Relaxed structures: P213 RhSi(111) on Fm-3m HgF2(111)

1 cell of RhSi(111) on 3 of HgF2(111), with [10-1] along [1-21]; the film is strained by +2.6% and +2.6% in the plane and −0.9% along its normal. The learned potential PET-MAD placed the film on the substrate, for up to three pairs of terminations. DFT then relaxed up to 6 Å on each side of the interface, with the rest of the substrate held and the rest of the film rigid, and the same atoms of each slab alone.

The interface (42 F, 21 Hg, 20 Rh and 20 Si atoms), relaxed in r2SCAN+rVV10:
103
Lattice="0 6.7851 0 -5.8761 -3.3925 0 0 0 48" pbc="T T F"
F -1.961 -1.123 6.53
F -3.92 2.269 6.53
F -0.002 2.269 6.53
Hg -3.92 0.006 7.288
Hg -0.002 0.006 7.288
Hg -1.961 3.399 7.288
F -3.92 -2.257 8.089
F -1.961 1.136 8.089
F -0.003 4.528 8.089
F -3.921 0 9.728
F -0.003 0 9.728
F -1.962 3.393 9.728
Hg -1.959 1.13 10.498
Hg -3.918 4.522 10.498
Hg 0 4.522 10.498
F -1.959 -1.131 11.301
F -3.917 2.262 11.301
F 0 2.262 11.301
F -3.917 -2.262 12.9
F -1.959 1.131 12.9
F 0 4.523 12.9
Hg -1.959 -1.131 13.7
Hg -3.917 2.262 13.7
Hg 0 2.262 13.7
F -3.917 0 14.5
F 0 0 14.5
F -1.959 3.393 14.5
F -1.959 -1.131 16.099
F -3.917 2.262 16.099
F 0 2.262 16.099
Hg -3.917 0 16.899
Hg 0 0 16.899
Hg -1.959 3.393 16.899
F -3.917 -2.262 17.698
F -1.959 1.131 17.698
F 0 4.523 17.698
F -3.917 0 19.297
F 0 0 19.297
F -1.959 3.393 19.297
Hg -3.917 -2.262 20.097
Hg -1.959 1.131 20.097
Hg 0 4.523 20.097
F -1.959 -1.131 20.897
F -3.917 2.262 20.897
F 0 2.262 20.897
F -4.005 -2.225 22.502
F -1.892 1.013 22.509
F -5.789 1.186 22.51
Hg -0.049 2.216 23.273
Hg -3.891 2.332 23.271
Hg -1.859 5.606 23.291
F -3.857 0.023 23.922
F -1.974 3.386 23.869
F -5.786 3.324 24.372
F -0.149 2.394 25.616
F -2.009 5.4 25.732
F -3.713 2.305 25.831
Hg -3.975 -0.087 26.082
Hg -5.464 3.349 26.709
Hg -1.765 3.636 27.087
F -3.845 -1.567 27.832
F -2.421 0.608 27.78
F -5.025 0.869 27.887
Si -0.999 1.12 28.345
Rh -4.345 -0.35 29.592
Rh -5.82 2.589 29.552
Rh -1.404 3.042 29.642
Si -2.348 5.225 30.316
Si -3.516 2.314 30.369
Si -5.5 -2.089 30.499
Rh -1.868 0.665 31.196
Si -5.711 0.693 31.257
Rh -3.954 -1.038 32.219
Rh -5.16 2.997 32.209
Rh -2.191 3.369 32.232
Si -3.442 1.288 33.004
Si -0.462 1.746 33.024
Si -1.569 5.701 33.011
Rh -5.729 0.65 33.781
Si -3.776 4.043 33.968
Rh -3.221 -0.33 34.843
Rh -0.282 -0.068 34.844
Rh -1.978 2.348 34.842
Si -5.472 -1.053 35.654
Si -4.399 1.739 35.652
Si -1.48 4.66 35.652
Rh -3.784 4.043 36.394
Si -1.825 0.651 36.575
Rh -4.248 -0.107 37.501
Rh -5.835 2.332 37.498
Rh -1.277 3.124 37.499
Si -5.382 -2.138 38.328
Si -3.509 2.351 38.323
Si -2.462 5.126 38.325
Rh -1.826 0.647 38.903
Si -5.748 0.654 39.205
Rh -3.783 -1.009 40.183
Rh -5.298 3.175 40.186
Rh -2.29 3.163 40.182
Si -3.597 1.347 40.9
Si -0.339 1.824 40.898
Si -1.554 5.552 40.895
Rh -5.747 0.644 41.453

The strained slab of P213 RhSi(111) alone (20 Rh and 20 Si atoms), relaxed in r2SCAN+rVV10:
40
Lattice="0 6.7851 0 -5.8761 -3.3925 0 0 0 25.6" pbc="T T F"
Si -1.717 0.601 6.534
Rh -4.016 -0.138 7.261
Rh -5.798 2.377 7.267
Rh -1.208 2.967 7.262
Si -5.357 -2.129 7.909
Si -3.403 2.21 7.907
Si -2.264 5.122 7.905
Si -5.633 0.601 8.906
Rh -1.715 0.602 8.944
Rh -3.898 -1.109 9.833
Rh -5.022 2.96 9.837
Rh -2.107 3.347 9.835
Si -3.357 1.259 10.64
Si -0.326 1.694 10.64
Si -1.467 5.636 10.64
Rh -5.633 0.6 11.38
Si -3.675 3.994 11.577
Rh -3.111 -0.381 12.467
Rh -1.869 2.298 12.465
Rh -0.172 6.667 12.467
Si -5.362 -1.103 13.277
Si -4.289 1.689 13.276
Si -1.37 4.61 13.275
Rh -3.674 3.992 14.017
Si -1.715 0.6 14.198
Rh -4.138 -0.158 15.124
Rh -5.726 2.281 15.121
Rh -1.167 3.074 15.122
Si -3.4 2.3 15.946
Si -2.352 5.075 15.948
Si -5.272 -2.189 15.951
Rh -1.716 0.596 16.526
Si -5.638 0.604 16.828
Rh -3.673 -1.06 17.807
Rh -5.188 3.124 17.809
Rh -2.18 3.112 17.805
Si -3.487 1.296 18.523
Si -0.229 1.773 18.521
Si -1.444 5.501 18.519
Rh -5.637 0.593 19.076

The interface (42 F, 21 Hg, 20 Rh and 20 Si atoms), relaxed in r2SCAN+rVV10:
103
Lattice="0 6.7851 0 -5.8761 -3.3925 0 0 0 48" pbc="T T F"
F -1.961 -1.123 6.73
F -3.92 2.269 6.73
F -0.002 2.269 6.73
Hg -3.92 0.006 7.488
Hg -0.002 0.006 7.488
Hg -1.961 3.399 7.488
F -3.92 -2.257 8.289
F -1.961 1.136 8.289
F -0.003 4.528 8.289
F -3.921 0 9.928
F -0.003 0 9.928
F -1.962 3.393 9.928
Hg -1.959 1.13 10.698
Hg -3.918 4.522 10.698
Hg 0 4.522 10.698
F -1.959 -1.131 11.501
F -3.917 2.262 11.501
F 0 2.262 11.501
F -3.917 -2.262 13.101
F -1.959 1.131 13.101
F 0 4.523 13.101
Hg -1.959 -1.131 13.9
Hg -3.917 2.262 13.9
Hg 0 2.262 13.9
F -3.917 0 14.7
F 0 0 14.7
F -1.959 3.393 14.7
F -1.959 -1.131 16.299
F -3.917 2.262 16.299
F 0 2.262 16.299
Hg -3.917 0 17.099
Hg 0 0 17.099
Hg -1.959 3.393 17.099
F -3.917 -2.262 17.898
F -1.959 1.131 17.898
F 0 4.523 17.898
F -3.917 0 19.498
F 0 0 19.498
F -1.959 3.393 19.498
Hg -3.917 -2.262 20.297
Hg -1.959 1.131 20.297
Hg 0 4.523 20.297
F -1.959 -1.131 21.097
F -3.917 2.262 21.097
F 0 2.262 21.097
F -1.861 1.21 22.715
F -3.869 4.419 22.73
F -0.15 4.507 22.722
Hg -5.84 -1.11 23.474
Hg -2.013 -1.137 23.526
Hg -3.887 2.21 23.471
F -3.902 0.033 24.044
F -5.866 3.323 24.176
F -2.009 3.352 24.534
F -5.487 -1.188 25.828
F -2.131 -0.883 26.017
F -3.971 2.097 26.057
Hg -5.793 3.345 26.412
Hg -1.977 3.313 26.739
Hg -4.039 -0.305 27.394
F -1.111 1.074 27.894
F -4.384 3.819 28.401
F -0.491 5.397 28.417
Si -0.884 3.867 28.855
Rh -2.654 1.066 29.326
Rh -4.912 -0.38 30.021
Rh -2.952 3.893 30.105
Rh -5.805 -3.089 30.245
Si -2.354 -0.606 30.854
Si -4.29 1.811 30.87
Si -1.284 2.258 30.899
Rh -0.683 4.576 31.701
Si -4.526 -2.155 31.87
Rh -4.043 0.118 32.704
Rh -1.097 0.456 32.739
Rh -2.838 2.864 32.72
Si -5.211 2.242 33.514
Si -0.437 2.833 33.532
Si -2.289 5.184 33.529
Rh -4.607 -2.239 34.308
Si -2.651 1.159 34.467
Rh -5.025 0.443 35.37
Rh -2.088 3.573 35.37
Rh -0.845 6.251 35.368
Si -3.266 -1.143 36.178
Si -0.346 1.778 36.178
Si -4.339 2.85 36.18
Rh -2.651 1.161 36.91
Si -0.692 4.554 37.101
Rh -4.746 -0.547 38.018
Rh -0.123 0.201 38.016
Rh -3.084 3.833 38.018
Si -2.369 -0.525 38.802
Si -4.249 1.76 38.804
Si -1.334 2.246 38.807
Rh -0.692 4.551 39.476
Si -4.614 -2.229 39.911
Rh -4.147 0.085 40.668
Rh -0.976 0.408 40.665
Rh -2.843 2.994 40.667
Si -5.057 2.322 41.253
Si -0.449 2.66 41.255
Si -2.459 5.284 41.254

The strained slab of P213 RhSi(111) alone (20 Rh and 20 Si atoms), relaxed in r2SCAN+rVV10:
40
Lattice="0 6.7851 0 -5.8761 -3.3925 0 0 0 25.6" pbc="T T F"
Rh -2.664 1.134 6.809
Si -0.698 4.514 6.945
Rh -4.96 -0.545 7.655
Rh -0.065 -0.032 7.653
Rh -2.955 3.961 7.655
Si -2.403 -0.585 8.327
Si -4.278 1.761 8.331
Si -1.305 2.211 8.329
Si -4.62 -2.268 9.327
Rh -0.703 4.515 9.354
Rh -4.021 0.117 10.221
Rh -1.103 0.454 10.218
Rh -2.858 2.809 10.219
Si -5.191 2.215 11.054
Si -0.455 2.77 11.055
Si -2.34 5.176 11.053
Rh -4.619 -2.266 11.782
Si -2.661 1.124 11.975
Rh -5.034 0.408 12.878
Rh -2.098 3.538 12.878
Rh -0.855 6.216 12.876
Si -3.275 -1.178 13.686
Si -0.356 1.743 13.686
Si -4.349 2.815 13.688
Rh -2.661 1.126 14.418
Si -0.702 4.519 14.608
Rh -4.756 -0.582 15.526
Rh -0.133 0.166 15.524
Rh -3.094 3.799 15.526
Si -2.379 -0.56 16.31
Si -4.259 1.725 16.312
Si -1.344 2.211 16.315
Rh -0.702 4.516 16.983
Si -4.624 -2.264 17.419
Rh -4.157 0.05 18.176
Rh -0.986 0.373 18.173
Rh -2.853 2.959 18.175
Si -5.067 2.287 18.761
Si -0.459 2.625 18.763
Si -2.469 5.249 18.762

The interface (42 F, 21 Hg, 20 Rh and 20 Si atoms), relaxed in r2SCAN+rVV10:
103
Lattice="0 6.7851 0 -5.8761 -3.3925 0 0 0 50.4" pbc="T T F"
F -1.961 -1.123 7.433
F -3.92 2.269 7.433
F -0.002 2.269 7.433
Hg -3.92 0.006 8.191
Hg -0.002 0.006 8.191
Hg -1.961 3.399 8.191
F -3.92 -2.257 8.992
F -1.961 1.136 8.992
F -0.003 4.528 8.992
F -3.921 0 10.631
F -0.003 0 10.631
F -1.962 3.393 10.631
Hg -1.959 1.13 11.401
Hg -3.918 4.522 11.401
Hg 0 4.522 11.401
F -1.959 -1.131 12.204
F -3.917 2.262 12.204
F 0 2.262 12.204
F -3.917 -2.262 13.804
F -1.959 1.131 13.804
F 0 4.523 13.804
Hg -1.959 -1.131 14.603
Hg -3.917 2.262 14.603
Hg 0 2.262 14.603
F -3.917 0 15.403
F 0 0 15.403
F -1.959 3.393 15.403
F -1.959 -1.131 17.002
F -3.917 2.262 17.002
F 0 2.262 17.002
Hg -3.917 0 17.802
Hg 0 0 17.802
Hg -1.959 3.393 17.802
F -3.917 -2.262 18.602
F -1.959 1.131 18.602
F 0 4.523 18.602
F -3.917 0 20.201
F 0 0 20.201
F -1.959 3.393 20.201
Hg -3.917 -2.262 21
Hg -1.959 1.131 21
Hg 0 4.523 21
F -1.959 -1.131 21.8
F -3.917 2.262 21.8
F 0 2.262 21.8
F -1.888 1.184 23.42
F -3.925 4.432 23.449
F -0.072 4.582 23.416
Hg -5.824 -1.094 24.184
Hg -2.019 -1.1 24.186
Hg -3.918 2.226 24.22
F -3.92 0.031 24.842
F -0.048 -0.002 25.022
F -1.915 3.396 25.012
F -5.598 -1.106 26.733
F -2.278 -1.115 26.74
F -3.897 2.191 26.748
Hg -0.122 0.08 27.258
Hg -1.88 3.455 27.263
Hg -3.918 0.13 28.177
F -0.377 4.936 28.397
F -1.57 1.542 28.461
F -3.99 3.666 28.945
Rh -5.514 1.156 30.461
Rh -2.514 1.305 30.486
Rh -3.924 -1.204 30.575
Si -3.884 3.169 30.574
Si -0.655 2.568 31.139
Si -1.68 5.482 31.188
Rh -5.862 -3.057 31.882
Si -3.941 0.5 32.144
Rh -1.998 1.985 33.084
Rh -0.383 4.493 33.072
Rh -3.338 4.65 33.084
Si -5.537 -1.367 33.796
Si -1.615 -0.303 33.827
Si -4.489 2.647 33.81
Rh -3.888 0.325 34.621
Si -1.926 3.713 34.792
Rh -4.298 -2.347 35.688
Rh -1.363 1.308 35.687
Rh -0.119 5.416 35.689
Si -2.547 -0.76 36.499
Si -5.502 -0.293 36.497
Si -3.615 2.032 36.497
Rh -1.928 3.719 37.239
Si -5.844 -3.067 37.462
Rh -3.96 -1.363 38.376
Rh -2.382 1.111 38.375
Rh -5.319 1.239 38.374
Si -0.591 2.627 39.162
Si -3.538 3.11 39.166
Si -1.65 5.422 39.167
Rh -5.842 -3.066 39.789
Si -3.889 0.33 40.028
Rh -1.87 2.055 41.145
Rh -3.402 4.516 41.146
Rh -0.5 4.608 41.147
Si -5.497 -1.271 41.774
Si -1.683 -0.264 41.772
Si -4.463 2.531 41.772
Rh -3.88 0.33 42.245
Si -1.926 3.729 42.916

The strained slab of P213 RhSi(111) alone (20 Rh and 20 Si atoms), relaxed in r2SCAN+rVV10:
40
Lattice="0 6.7851 0 -5.8761 -3.3925 0 0 0 25.6" pbc="T T F"
Rh -3.89 -1.309 6.614
Rh -5.33 1.138 6.616
Rh -2.49 1.161 6.614
Si -0.597 2.542 7.105
Si -3.642 3.145 7.105
Si -1.598 5.477 7.109
Rh -5.864 -3.063 7.939
Si -3.902 0.33 8.267
Rh -1.976 2.039 9.141
Rh -0.471 4.535 9.142
Rh -3.387 4.592 9.14
Si -5.568 -1.368 9.892
Si -1.601 -0.263 9.89
Si -4.543 2.62 9.891
Rh -3.904 0.329 10.664
Si -1.946 3.722 10.878
Rh -4.316 -2.346 11.77
Rh -1.381 1.31 11.769
Rh -0.137 5.417 11.77
Si -2.565 -0.758 12.58
Si -5.519 -0.291 12.579
Si -3.633 2.034 12.579
Rh -1.946 3.721 13.32
Si -5.862 -3.065 13.544
Rh -3.978 -1.362 14.457
Rh -2.4 1.113 14.456
Rh -5.337 1.24 14.455
Si -0.609 2.629 15.244
Si -3.556 3.111 15.248
Si -1.668 5.424 15.248
Rh -5.86 -3.065 15.87
Si -3.906 0.332 16.109
Rh -1.888 2.056 17.227
Rh -3.419 4.517 17.228
Rh -0.518 4.609 17.229
Si -5.514 -1.269 17.856
Si -1.701 -0.262 17.853
Si -4.48 2.533 17.854
Rh -3.898 0.331 18.326
Si -1.943 3.731 18.998
